Relaxed structures: Fm-3m ScS(100) on Fd-3m Ge(100)

5 cells of ScS(100) on 4 of Ge(100), with [031] along [011]; the film is strained by −2.8% and −2.8% in the plane and +0.9% along its normal. The learned potential PET-MAD placed the film on the substrate, for up to three pairs of terminations. DFT then relaxed up to 6 Å on each side of the interface, with the rest of the substrate held and the rest of the film rigid, and the same atoms of each slab alone.

The interface (64 Ge, 8 H, 25 S and 25 Sc atoms), relaxed in r2SCAN+rVV10:
122
Lattice="8.0016 0 0 0 8.0016 0 0 0 50.4" pbc="T T F"
H 1.194 2.016 7.496
H 2.812 2.007 7.501
H 5.195 2.016 7.496
H 6.813 2.007 7.501
H 1.194 6.016 7.496
H 2.812 6.008 7.501
H 5.195 6.016 7.496
H 6.813 6.008 7.501
Ge 0.005 2.009 8.441
Ge 4.006 2.009 8.441
Ge 0.005 6.01 8.441
Ge 4.006 6.01 8.441
Ge 0.003 0.008 9.818
Ge 4.004 0.008 9.818
Ge 0.003 4.009 9.818
Ge 4.004 4.009 9.818
Ge 2.004 0.005 11.227
Ge 6.004 0.005 11.227
Ge 2.004 4.005 11.227
Ge 6.004 4.005 11.227
Ge 2.001 2.005 12.648
Ge 6.002 2.005 12.648
Ge 2.001 6.005 12.648
Ge 6.002 6.005 12.648
Ge 0 2 14.065
Ge 4.001 2 14.065
Ge 0 6.001 14.065
Ge 4.001 6.001 14.065
Ge 0 0 15.479
Ge 4.001 0 15.479
Ge 0 4.001 15.479
Ge 4.001 4.001 15.479
Ge 2 0 16.894
Ge 6.001 0 16.894
Ge 2 4.001 16.894
Ge 6.001 4.001 16.894
Ge 2 2 18.308
Ge 6.001 2 18.308
Ge 2 6.001 18.308
Ge 6.001 6.001 18.308
Ge 0 2 19.723
Ge 4.001 2 19.723
Ge 0 6.001 19.723
Ge 4.001 6.001 19.723
Ge 0 0 21.137
Ge 4.001 0 21.137
Ge 0 4.001 21.137
Ge 4.001 4.001 21.137
Ge 2 0 22.552
Ge 6.001 0 22.552
Ge 2 4.001 22.552
Ge 6.001 4.001 22.552
Ge 2 2 23.966
Ge 6.001 2 23.966
Ge 2 6.001 23.966
Ge 6.001 6.001 23.966
Ge 4.009 1.988 25.334
Ge 7.993 6.011 25.334
Ge 7.983 2.002 25.453
Ge 4.019 5.998 25.452
Ge 3.998 0.074 26.818
Ge 3.992 3.906 26.816
Ge 0.009 4.093 26.818
Ge 0.001 7.925 26.818
Ge 1.999 0.001 28.223
Ge 2.001 3.999 28.243
Ge 6 3.997 28.284
Ge 6 8.001 28.281
Ge 1.557 1.983 29.614
Ge 6.937 1.965 29.565
Ge 2.44 6.018 29.612
Ge 5.062 6.029 29.56
Sc 5.987 3.99 31.384
Sc 7.56 0.911 32.127
Sc 4.404 7.066 32.108
S 5.098 1.583 32.269
Sc 2.665 2.355 32.26
Sc 1.305 5.626 32.254
S 6.871 6.395 32.272
S 1.982 7.992 32.345
S 0.283 3.317 32.368
S 3.687 4.662 32.365
S 7.575 0.795 34.857
Sc 5.159 1.588 34.872
S 2.765 2.387 34.917
Sc 0.381 3.205 34.925
S 5.984 3.989 34.923
Sc 3.586 4.773 34.924
S 1.201 5.592 34.914
Sc 6.808 6.39 34.873
S 4.393 7.184 34.854
Sc 1.982 7.991 34.905
Sc 7.584 0.789 37.541
S 5.183 1.589 37.541
Sc 2.783 2.389 37.541
S 0.382 3.189 37.541
Sc 5.984 3.989 37.541
S 3.583 4.789 37.541
Sc 1.183 5.59 37.541
S 6.784 6.39 37.541
Sc 4.383 7.19 37.541
S 1.983 7.99 37.541
S 7.582 0.782 40.091
S 2.781 2.382 40.091
S 5.982 3.983 40.091
S 1.181 5.583 40.091
S 4.381 7.183 40.091
Sc 5.183 1.582 40.206
Sc 0.382 3.182 40.206
Sc 3.583 4.783 40.206
Sc 6.784 6.383 40.206
Sc 1.983 7.983 40.206
Sc 7.584 0.783 42.559
Sc 2.783 2.383 42.559
Sc 5.983 3.983 42.559
Sc 1.182 5.584 42.559
Sc 4.383 7.184 42.559
S 5.183 1.583 42.922
S 0.382 3.183 42.922
S 3.582 4.783 42.922
S 6.783 6.384 42.922
S 1.982 7.984 42.922

The strained slab of Fm-3m ScS(100) alone (25 S and 25 Sc atoms), relaxed in r2SCAN+rVV10:
50
Lattice="8.0016 0 0 0 8.0016 0 0 0 24" pbc="T T F"
S 5.176 1.58 6.589
S 0.375 3.18 6.589
S 3.575 4.78 6.589
S 6.776 6.381 6.589
S 1.975 7.981 6.589
Sc 7.576 0.78 6.957
Sc 2.775 2.38 6.957
Sc 5.976 3.98 6.957
Sc 1.175 5.581 6.957
Sc 4.376 7.181 6.957
Sc 5.176 1.581 9.292
Sc 0.375 3.181 9.292
Sc 3.575 4.781 9.292
Sc 6.776 6.382 9.292
Sc 1.975 7.982 9.292
S 7.576 0.781 9.435
S 2.775 2.381 9.435
S 5.976 3.981 9.435
S 1.175 5.582 9.435
S 4.376 7.182 9.435
Sc 7.576 0.784 12.004
S 5.176 1.584 12.004
Sc 2.775 2.384 12.004
S 0.375 3.184 12.004
Sc 5.976 3.985 12.004
S 3.575 4.785 12.004
Sc 1.175 5.585 12.004
S 6.776 6.385 12.004
Sc 4.376 7.185 12.004
S 1.975 7.985 12.004
S 7.575 0.777 14.554
S 2.774 2.378 14.554
S 5.974 3.978 14.554
S 1.173 5.578 14.554
S 4.374 7.179 14.554
Sc 5.176 1.577 14.67
Sc 0.375 3.178 14.67
Sc 3.575 4.778 14.67
Sc 6.776 6.378 14.67
Sc 1.975 7.979 14.67
Sc 7.576 0.778 17.023
Sc 2.775 2.378 17.023
Sc 5.976 3.979 17.023
Sc 1.175 5.579 17.023
Sc 4.375 7.179 17.023
S 5.175 1.578 17.386
S 0.374 3.178 17.386
S 3.575 4.779 17.386
S 6.775 6.379 17.386
S 1.974 7.979 17.386
